Relaxed point defects in CsN3C2 (Pbcm)

Each is one defect in a periodic cell, named by the atoms that it adds and removes. Nearby atoms may have rearranged, and its site needn't be the most stable one. Unless it was free, the lattice is the bulk crystal's, which may come from another functional.

One N vacancy (C16Cs8N23, charge +1), loosely relaxed in r2SCAN:
47
Lattice="0 6.8054 8.3045 0 6.8054 -8.3045 -8.8339 6.8054 0" pbc="T T T"
N -0.762 7.642 -6.226
C -1.662 8.409 -6.228
N -4.999 9.043 -6.226
C -3.828 9.132 -6.227
N -2.544 9.358 -6.23
C -7.208 11.806 -6.225
N -6.363 12.785 -6.223
Cs -1.537 5.125 -4.135
Cs -7.15 15.178 -4.094
N -2.49 7.684 -2.182
N -4.96 7.764 -2.218
C -3.786 7.807 -2.202
C -1.658 8.676 -2.178
N -0.789 9.476 -2.176
N -0.791 2.67 -1.977
N -8.071 12.841 -1.965
N -6.355 11.065 -1.89
C -5.06 11.21 -1.901
N -3.886 11.197 -1.901
C -7.196 12.049 -1.931
N -4.961 14.569 -1.926
C -3.788 14.612 -1.948
Cs -7.151 8.369 -0.054
Cs -1.76 5.161 -0.025
Cs -1.542 11.935 -0.014
Cs -7.279 15.457 -0.04
N -7.625 11.351 2.022
C -6.501 11.655 2.044
C -5.069 5.841 2.077
N -3.895 5.865 2.075
N -0.769 7.609 2.079
C -1.666 8.375 2.078
C -3.823 9.199 2.075
N -4.999 9.261 2.075
N -2.536 9.335 2.075
C -5.2 12.089 2.069
N -4.126 12.533 2.091
N -8.087 17.823 2.078
Cs -1.759 5.157 4.173
Cs -7.276 15.455 4.196
N -6.361 11.067 6.04
C -5.066 11.211 6.049
N -3.892 11.198 6.047
C -7.203 12.049 6.086
N -8.079 12.84 6.125
N -2.492 7.684 6.327
C -1.66 8.676 6.328

One N vacancy (C16Cs8N23, charge -1), loosely relaxed in r2SCAN:
47
Lattice="0 6.8054 8.3045 0 6.8054 -8.3045 -8.8339 6.8054 0" pbc="T T T"
C -7.181 11.82 -6.318
N -0.875 7.583 -6.213
C -1.713 8.414 -6.192
N -2.492 9.446 -6.166
N -6.319 12.785 -6.249
C -3.791 9.436 -6.13
N -4.953 9.605 -6.094
Cs -1.678 5.075 -4.195
Cs -7.23 15.321 -4.176
N -8.068 12.839 -2.167
N -4.926 14.582 -2.243
C -3.753 14.612 -2.197
N -0.747 9.431 -2.062
N -6.379 11.044 -2.081
N -3.912 11.097 -2.075
C -5.086 11.152 -2.082
C -7.204 12.035 -2.131
N -0.766 2.665 -2.025
N -2.442 7.635 -2.014
N -4.911 7.699 -2.012
C -3.737 7.751 -2.013
C -1.613 8.63 -2.04
Cs -1.562 5.137 0.02
Cs -7.193 8.547 -0.034
Cs -1.73 11.927 0.017
Cs -7.016 15.222 0.012
C -4.826 13.22 1.595
N -0.702 7.689 1.924
N -8.086 17.871 1.928
C -5.026 5.861 2.036
N -3.852 5.91 2.03
C -1.603 8.447 1.994
N -8.241 10.713 1.994
N -3.868 12.712 2.049
N -4.941 9.091 2.08
C -3.772 9.17 2.072
N -2.486 9.391 2.075
C -7.799 11.616 2.6
Cs -6.868 14.559 3.893
Cs -1.738 5.16 4.209
N -2.459 7.675 6.145
C -1.626 8.667 6.216
N -3.862 11.158 6.295
N -6.324 11.009 6.424
C -5.035 11.166 6.351
C -7.19 11.97 6.413
N -8.078 12.747 6.404

One Cs vacancy (C16Cs7N24, charge -1), loosely relaxed in r2SCAN:
47
Lattice="0 6.8054 8.3045 0 6.8054 -8.3045 -8.8339 6.8054 0" pbc="T T T"
N -5.074 9.288 -6.154
C -3.9 9.252 -6.172
N -2.605 9.372 -6.214
C -1.789 8.371 -6.095
C -7.176 11.705 -6.142
N -0.942 7.559 -5.997
N -6.293 12.635 -6.006
Cs -7.233 15.305 -4.317
Cs -1.748 5.111 -4.154
N -4.789 7.614 -2.416
N -0.939 2.664 -2.321
N -6.303 11.172 -2.27
C -3.633 7.686 -2.238
C -7.176 12.113 -2.156
N -5.066 14.539 -2.158
C -3.893 14.572 -2.152
C -5.024 11.283 -2.094
N -8.088 12.862 -2.088
N -2.344 7.598 -2.038
C -1.555 8.623 -2.037
N -0.731 9.468 -2.017
N -3.855 11.239 -1.974
Cs -1.497 4.976 0.004
Cs -1.5 12.042 -0.026
Cs -7.193 15.32 -0.011
N -3.877 12.678 1.939
N -3.852 5.764 1.954
N -0.727 7.55 2.004
C -1.554 8.392 2.036
C -5.05 12.661 2
C -5.018 5.722 2.094
N -2.346 9.415 2.054
N -6.338 12.815 2.051
N -8.092 17.769 2.082
C -3.639 9.322 2.221
C -7.2 11.86 2.198
N -8.102 11.112 2.328
N -4.8 9.39 2.371
Cs -1.74 5.1 4.148
Cs -7.24 15.325 4.305
N -8.102 12.706 5.95
C -1.782 8.651 6.073
C -7.197 11.96 6.071
N -2.596 7.647 6.178
N -6.332 11.007 6.206
C -5.044 11.158 6.275
N -3.873 11.14 6.353

One interstitial N atom (C16Cs8N25, charge +1), loosely relaxed in r2SCAN:
49
Lattice="0 6.8054 8.3045 0 6.8054 -8.3045 -8.8339 6.8054 0" pbc="T T T"
N -0.808 7.607 -6.322
C -1.652 8.431 -6.305
N -4.923 9.443 -6.272
C -3.751 9.361 -6.278
N -2.453 9.447 -6.282
C -7.236 11.67 -6.041
C -5.139 12.632 -5.851
N -6.38 12.528 -5.574
Cs -1.673 5.18 -4.168
Cs -7.454 15.383 -4.129
N -4.972 14.623 -2.473
N -0.799 2.666 -2.239
N -6.377 11.097 -2.085
C -5.082 11.229 -2.074
N -3.908 11.194 -2.055
C -7.219 12.081 -2.103
N -8.096 12.871 -2.113
N -2.509 7.664 -1.989
N -4.977 7.802 -2.042
C -3.803 7.81 -2.02
C -1.67 8.65 -1.951
N -0.802 9.449 -1.916
Cs -7.374 8.567 -0.159
Cs -1.69 5.105 -0.051
Cs -1.612 12.039 -0.1
Cs -6.986 15.317 -0.11
N -4.293 8.024 1.137
N -4.827 9.021 1.911
N -0.459 7.535 1.976
C -3.52 8.794 1.965
N -8.129 10.952 2.016
C -7.239 11.728 2.021
N -3.903 12.293 1.975
C -5.072 12.409 2.002
N -6.348 12.669 2.032
N -8.114 17.757 1.951
C -1.377 8.238 2.157
N -3.995 6.096 2.284
N -2.37 9.06 2.459
Cs -7.045 15.319 4.102
Cs -1.64 5.02 4.177
C -3.8 7.831 5.894
N -2.507 7.69 5.964
C -1.67 8.676 6.014
N -6.375 11.101 6.109
C -7.205 12.092 6.121
N -8.074 12.893 6.124
C -5.079 11.227 6.151
N -3.906 11.193 6.188

One interstitial N atom (C16Cs8N25, charge -1), loosely relaxed in r2SCAN:
49
Lattice="0 6.8054 8.3045 0 6.8054 -8.3045 -8.8339 6.8054 0" pbc="T T T"
C -1.67 8.335 -6.265
C -3.803 9.206 -6.29
N -4.977 9.256 -6.292
N -2.509 9.321 -6.293
N -0.791 7.548 -6.242
C -7.176 11.794 -6.191
N -6.334 12.778 -6.246
Cs -1.719 5.053 -4.167
Cs -7.172 15.3 -4.203
N -0.769 9.4 -2.267
N -2.495 7.637 -2.185
C -1.647 8.613 -2.217
C -5.089 11.194 -2.185
N -3.917 11.173 -2.223
N -4.96 7.745 -2.082
C -3.786 7.773 -2.123
N -6.384 11.056 -2.144
C -7.222 12.042 -2.13
N -8.093 12.838 -2.116
N -4.982 14.564 -2.064
C -3.808 14.589 -2.069
N -0.792 2.611 -2.047
Cs -1.65 5.17 -0.02
Cs -7.214 8.494 -0.021
Cs -1.745 11.741 0
Cs -7.265 15.329 -0.021
N -1.982 8.883 1.199
C -1.209 8.055 1.773
N -5.203 9.452 2.009
N -8.11 10.916 2.012
C -7.232 11.705 2.018
C -5.107 12.64 2.029
N -6.404 12.695 2.028
N -3.942 12.797 2.036
C -5.041 5.803 2.081
N -3.869 5.774 2.093
C -4.015 9.515 2.059
N -0.415 7.238 2.152
N -2.747 9.678 2.178
N -8.041 17.8 2.16
Cs -1.598 5.111 4.134
Cs -7.19 15.278 4.14
N -2.515 7.649 6.232
C -1.67 8.628 6.245
N -6.381 11.041 6.259
C -5.087 11.181 6.284
N -3.913 11.163 6.305
C -7.221 12.027 6.263
N -8.094 12.821 6.263

One interstitial N atom (C16Cs8N25, charge -3), loosely relaxed in r2SCAN:
49
Lattice="0 6.8054 8.3045 0 6.8054 -8.3045 -8.8339 6.8054 0" pbc="T T T"
C -1.598 8.294 -6.472
N -2.493 9.22 -6.545
N -0.657 7.583 -6.425
C -3.772 9.124 -6.357
N -4.935 9.214 -6.213
N -6.074 12.854 -6.029
C -7.016 11.972 -5.886
N -7.967 11.285 -5.779
Cs -1.888 5.108 -4.113
Cs -7.301 15.313 -4.091
Cs -1.669 10.903 -3.851
N -4.946 7.606 -2.383
N -2.502 7.99 -2.392
N -8.112 12.704 -2.364
C -3.762 7.81 -2.324
N -4.848 14.522 -2.294
C -7.227 11.939 -2.224
N -6.352 10.998 -2.065
C -3.69 14.579 -2.106
C -5.074 11.243 -1.976
N -0.676 2.609 -1.949
N -3.913 11.347 -1.867
N -0.611 9.26 -1.608
C -1.712 8.683 -1.294
N -2.412 8.609 -0.086
Cs -7.114 15.32 -0.131
Cs -1.595 5.627 0.018
Cs -6.533 8.465 -0.01
Cs -1.482 11.606 0.113
C -1.704 8.601 1.127
N -0.599 8.052 1.44
N -6.339 12.69 1.927
N -3.877 12.783 1.946
C -5.041 12.632 1.955
C -7.175 11.72 2.088
C -3.734 9.407 2.209
N -2.467 9.375 2.192
N -8.071 10.962 2.211
N -4.931 9.479 2.334
C -4.807 5.758 2.386
N -3.647 5.601 2.457
Cs -7.599 15.197 3.887
N -8.11 12.759 6.014
N -6.312 11.076 6.133
C -7.188 12.026 6.08
C -5.032 11.195 6.311
C -1.564 8.638 6.387
N -2.424 7.676 6.458
N -3.873 11.111 6.477

One interstitial Cs atom (C16Cs9N24, charge +1), loosely relaxed in r2SCAN:
49
Lattice="0 6.8054 8.3045 0 6.8054 -8.3045 -8.8339 6.8054 0" pbc="T T T"
N -0.888 7.63 -6.305
C -3.921 9.274 -6.251
N -5.088 9.354 -6.335
C -7.247 11.756 -6.279
N -6.371 12.711 -6.286
C -1.785 8.396 -6.23
N -2.628 9.368 -6.128
Cs -1.628 5.058 -4.087
Cs -7.3 15.172 -4.082
N -4.669 7.894 -3.285
C -3.504 8.037 -3.293
N -2.204 8.04 -3.237
C -1.489 8.874 -2.557
C -3.824 14.542 -2.15
N -4.997 14.523 -2.117
N -0.841 2.583 -1.988
N -0.721 9.555 -1.974
N -6.386 10.916 -1.953
C -7.196 11.926 -1.956
N -8.056 12.733 -1.971
C -5.095 10.977 -1.84
N -3.831 5.005 -1.696
N -3.929 10.846 -1.737
Cs -3.563 7.914 -0.267
Cs -1.627 12.02 0.017
Cs -7.204 15.287 -0.025
Cs -7.42 8.538 0.109
Cs -1.397 4.793 0.196
C -5.083 5.754 2.024
N -3.907 5.803 2.001
N -0.943 7.564 2.013
N -8.157 17.811 2.037
N -3.868 12.533 2.105
C -5.04 12.544 2.172
N -6.332 12.696 2.238
N -5.036 9.18 2.305
N -8.045 10.921 2.333
C -7.169 11.715 2.292
C -1.782 8.297 2.405
C -3.894 9.139 2.582
N -2.623 9.175 2.855
Cs -7.405 15.368 4.037
Cs -1.78 5.097 4.22
N -2.529 7.6 6.099
C -1.7 8.586 6.218
N -8.091 12.951 6.238
N -6.235 11.316 6.303
C -7.165 12.218 6.267
C -4.983 11.624 6.459

N in place of one Cs atom (C16Cs7N25, charge -2), loosely relaxed in r2SCAN:
48
Lattice="0 6.8054 8.3045 0 6.8054 -8.3045 -8.8339 6.8054 0" pbc="T T T"
C -1.563 8.48 -6.303
N -4.963 9.238 -6.221
C -7.074 11.703 -6.179
C -3.782 9.244 -6.106
N -6.19 12.636 -6.077
N -2.52 9.42 -5.99
N -1.098 7.369 -5.801
Cs -7.384 15.291 -4.587
Cs -1.833 5.131 -4.183
N -4.674 7.522 -2.54
C -3.537 7.65 -2.283
N -6.22 11.127 -2.26
N -5.14 14.546 -2.341
C -3.966 14.577 -2.337
C -1.468 8.619 -2.066
N -0.631 9.448 -2.111
C -7.131 12.026 -2.082
N -2.274 7.614 -1.968
C -4.955 11.261 -2.011
N -8.068 12.735 -1.964
N -3.793 11.247 -1.839
Cs -1.356 12.384 0.031
Cs -7.134 15.336 -0.041
Cs -1.377 4.627 0.061
N -0.599 1.656 1.129
N -3.861 12.597 1.846
N -3.748 5.808 1.885
N -2.296 9.411 1.903
C -5.026 12.699 1.921
C -4.912 5.737 2.027
N -0.642 7.583 2.02
C -1.483 8.408 1.983
N -6.303 12.947 1.985
N -7.998 17.773 2.072
C -3.562 9.337 2.213
C -7.181 12.032 2.253
N -4.701 9.418 2.478
N -8.075 11.302 2.479
Cs -1.745 5.073 4.156
Cs -7.123 15.341 4.214
N -0.944 9.373 5.704
C -1.821 8.601 5.839
N -8.019 12.755 5.88
N -2.674 7.639 5.999
C -7.14 12 6.092
N -6.307 11.047 6.358
C -5.015 11.133 6.368
N -3.844 11.056 6.413

N in place of one Cs atom (C16Cs7N25, charge -1, atomic moments summing to 0.7 μB), loosely relaxed in r2SCAN:
48
Lattice="0 6.8054 8.3045 0 6.8054 -8.3045 -8.8339 6.8054 0" pbc="T T T"
N -2.519 9.493 -6.614
C -1.572 8.594 -6.516
C -3.77 9.272 -6.287
N -1.187 7.395 -6.082
N -4.92 9.224 -6.062
C -7.132 11.726 -6.123
N -6.265 12.661 -5.937
Cs -7.207 15.343 -4.268
Cs -1.855 5.028 -4.16
N -4.702 7.498 -2.624
N -6.286 11.172 -2.454
N -0.903 2.661 -2.339
C -3.575 7.624 -2.331
C -7.153 12.116 -2.31
C -5.011 11.25 -2.24
N -8.055 12.873 -2.224
N -3.848 11.174 -2.09
N -5.006 14.514 -2.096
C -3.832 14.553 -2.08
N -2.314 7.58 -1.994
C -1.517 8.595 -2.046
N -0.682 9.431 -2.049
Cs -1.477 11.932 -0.104
Cs -1.38 5.075 -0.049
Cs -7.111 15.326 0.015
N -0.298 1.574 1.487
N -3.837 12.62 1.801
N -2.32 9.392 1.911
C -5.007 12.66 1.901
N -3.832 5.856 1.953
N -0.663 7.564 1.964
C -1.508 8.389 1.964
N -6.288 12.86 1.982
C -4.993 5.784 2.122
N -8.032 17.775 2.063
C -7.162 11.938 2.239
C -3.563 9.342 2.306
N -8.067 11.218 2.461
N -4.677 9.464 2.649
Cs -1.724 5.162 4.112
Cs -7.219 15.286 4.269
N -8.062 12.694 5.958
C -1.731 8.642 6.106
C -7.167 11.948 6.13
N -2.535 7.635 6.264
N -6.313 10.996 6.339
C -5.022 11.135 6.372
N -3.85 11.108 6.43

N in place of one Cs atom (C16Cs7N25, charge -3, atomic moments summing to 0.7 μB), loosely relaxed in r2SCAN:
48
Lattice="0 6.8054 8.3045 0 6.8054 -8.3045 -8.8339 6.8054 0" pbc="T T T"
C -1.462 8.484 -6.315
N -4.951 9.254 -6.314
C -3.758 9.33 -6.17
C -7.058 11.691 -6.206
N -6.188 12.632 -6.07
N -2.52 9.518 -6.006
N -1.288 7.488 -5.501
Cs -7.511 15.27 -4.639
Cs -1.945 5.069 -4.144
N -4.679 7.515 -2.471
N -5.125 14.537 -2.384
C -3.951 14.569 -2.399
N -6.213 11.123 -2.295
C -3.544 7.643 -2.197
C -7.124 12.02 -2.095
C -1.466 8.594 -1.987
N -0.616 9.409 -2.046
C -4.956 11.255 -1.991
N -8.049 12.741 -1.963
N -2.295 7.613 -1.84
N -3.802 11.249 -1.773
Cs -7.07 15.332 -0.049
Cs -1.38 4.594 0.095
Cs -1.265 12.661 0.124
N -0.703 1.879 0.944
N -3.868 12.417 1.683
C -5.013 12.616 1.824
N -3.744 5.886 1.929
N -2.303 9.337 1.928
C -4.906 5.767 2.05
N -0.581 7.572 1.993
C -1.456 8.363 1.981
N -6.269 12.938 1.962
N -7.978 17.76 2.017
C -3.57 9.237 2.217
C -7.155 12.053 2.304
N -4.714 9.3 2.466
N -8.045 11.35 2.609
Cs -7.036 15.348 4.14
Cs -1.777 4.953 4.21
N -0.914 9.342 5.58
C -1.799 8.585 5.739
N -8.02 12.786 5.84
N -2.66 7.63 5.909
C -7.158 12.024 6.087
N -6.341 11.07 6.395
C -5.046 11.129 6.401
N -3.878 11.026 6.45

Cs in place of one N atom (C16Cs9N23, charge +2), loosely relaxed in r2SCAN:
48
Lattice="0 6.8054 8.3045 0 6.8054 -8.3045 -8.8339 6.8054 0" pbc="T T T"
C -3.918 8.813 -6.384
N -0.73 7.653 -6.26
C -1.696 8.333 -6.259
N -2.68 9.181 -6.251
C -7.2 11.849 -6.291
N -6.377 12.844 -6.322
Cs -7.089 15.112 -4.2
Cs -1.425 5.091 -4.079
N -6.343 10.944 -2.502
C -1.704 8.681 -2.351
N -0.835 9.483 -2.381
N -4.997 7.727 -2.342
N -2.526 7.686 -2.307
C -3.823 7.787 -2.328
C -5.057 11.04 -2.303
C -7.138 11.942 -2.258
N -3.907 11.063 -2.062
N -0.721 2.671 -2.022
N -7.923 12.79 -2.022
C -3.768 14.679 -1.97
N -4.943 14.604 -1.926
Cs -7.133 8.398 -0.152
Cs -7.462 15.75 -0.245
Cs -1.489 11.886 -0.105
Cs -1.649 5.212 0.023
Cs -5.41 12.585 0.346
N -5.027 9.71 1.754
N -5.061 15.361 1.796
N -0.894 7.742 1.926
C -1.763 8.54 1.943
C -3.866 9.523 1.856
C -5.079 5.926 1.99
N -3.907 5.976 1.999
N -2.58 9.544 1.984
N -8.058 17.844 2.03
N -7.833 11.38 2.926
C -6.767 11.719 3.254
C -5.488 12.136 3.499
N -4.394 12.532 3.51
Cs -7.366 15.313 4.018
Cs -1.87 5.238 4.127
N -6.186 11.087 5.909
C -4.915 11.175 6.189
C -7.076 11.997 6.164
N -2.479 7.743 6.313
C -1.617 8.71 6.304
N -3.753 11.128 6.33
N -7.999 12.717 6.305

Cs in place of one N atom (C16Cs9N23, charge +1, atomic moments summing to 0.6 μB), loosely relaxed in r2SCAN:
48
Lattice="0 6.8054 8.3045 0 6.8054 -8.3045 -8.8339 6.8054 0" pbc="T T T"
C -3.809 8.999 -6.415
N -0.805 7.503 -6.34
C -1.666 8.311 -6.314
N -2.542 9.27 -6.284
C -7.206 11.833 -6.214
N -6.377 12.825 -6.162
Cs -7.068 15.317 -4.185
Cs -1.771 5.111 -4.082
N -6.266 11.113 -2.536
N -0.787 9.494 -2.286
C -4.987 11.213 -2.325
C -7.111 12.063 -2.267
N -2.5 7.72 -2.192
C -1.661 8.7 -2.243
N -0.726 2.677 -2.103
N -4.966 7.871 -2.095
C -3.794 7.87 -2.138
N -3.832 11.214 -2.099
N -7.962 12.847 -2.034
N -4.945 14.625 -1.968
C -3.77 14.691 -1.985
Cs -1.304 11.898 -0.199
Cs -7.244 8.461 -0.086
Cs -7.452 15.567 -0.141
Cs -1.554 5.166 0.063
Cs -5.027 12.658 0.466
N -4.923 9.474 1.628
C -3.757 9.405 1.767
N -4.965 15.625 1.773
N -2.472 9.523 1.932
N -3.909 5.895 2.039
N -0.782 7.722 2.005
C -1.644 8.526 1.963
N -8.065 17.83 2.043
C -5.082 5.878 2.079
N -8.156 10.99 2.286
C -7.132 11.525 2.624
C -6.017 11.854 3.346
N -4.924 12.32 3.529
Cs -1.685 5.224 4.087
Cs -7.167 15.285 4.057
N -7.949 12.853 6.052
C -7.069 12.076 6.194
N -2.48 7.75 6.347
C -1.62 8.717 6.268
N -6.252 11.099 6.393
C -4.954 11.176 6.43
N -3.786 11.082 6.495

C in place of one N atom (C17Cs8N23, charge -1), loosely relaxed in r2SCAN:
48
Lattice="0 6.8054 8.3045 0 6.8054 -8.3045 -8.8339 6.8054 0" pbc="T T T"
N -0.763 7.573 -6.227
C -1.641 8.362 -6.229
C -3.77 9.259 -6.23
N -4.94 9.358 -6.23
N -2.472 9.352 -6.23
C -7.184 11.764 -6.226
N -6.334 12.741 -6.226
Cs -1.726 5.131 -4.182
Cs -7.234 15.449 -4.175
N -6.333 11.078 -2.161
C -5.04 11.213 -2.162
N -3.866 11.183 -2.165
C -7.182 12.053 -2.176
N -8.068 12.833 -2.185
N -4.954 14.601 -2.186
C -3.781 14.613 -2.158
N -0.767 2.629 -2.113
N -2.489 7.661 -2.027
N -4.955 7.795 -1.963
C -3.782 7.807 -1.994
C -1.644 8.644 -2.034
N -0.769 9.434 -2.044
Cs -1.542 5.106 0.026
Cs -7.236 8.642 0.025
Cs -1.718 11.943 0.029
Cs -7.112 15.149 0.045
C -5.041 5.8 2.075
N -3.866 5.824 2.073
N -0.793 7.603 2.076
C -1.655 8.407 2.075
N -4.962 9.139 2.076
C -3.792 9.198 2.075
N -2.501 9.39 2.073
N -8.203 10.894 2.078
C -7.283 11.679 2.08
C -5.04 12.625 2.075
C -6.379 12.653 2.084
N -3.848 12.742 2.069
N -8.069 17.788 2.079
Cs -1.547 5.102 4.121
Cs -7.114 15.16 4.11
N -2.487 7.662 6.174
C -1.643 8.644 6.182
N -6.334 11.078 6.314
C -5.042 11.213 6.315
N -3.867 11.182 6.321
C -7.184 12.052 6.321
N -8.071 12.832 6.326
